Relaxed surfaces of W2C3Be2 (P63/mmc)

Miller indices refer to the conventional cell with roughly a = 3.0 Å, c = 16.2 Å. A slab's termination, or an adsorbate's site, needn't be the most stable one. Unless it was free, the lattice is the bulk crystal's, which may come from another functional.

A (0001) slab (4 Be, 6 C and 4 W atoms), relaxed in r2SCAN:
14
Lattice="2.9645 0 0 -1.4822 2.5673 0 0 0 29.4825" pbc="T T F"
Be 1.482 0.856 7.457
C 0 1.712 7.909
W 0 0 9.331
C 0 1.712 10.732
W 0 0 12.124
C 0 1.712 13.526
Be 1.482 0.856 14.086
Be 0 1.712 15.396
C 1.482 0.856 15.957
W 0 0 17.358
C 1.482 0.856 18.751
W 0 0 20.152
C 1.482 0.856 21.574
Be 0 1.712 22.025
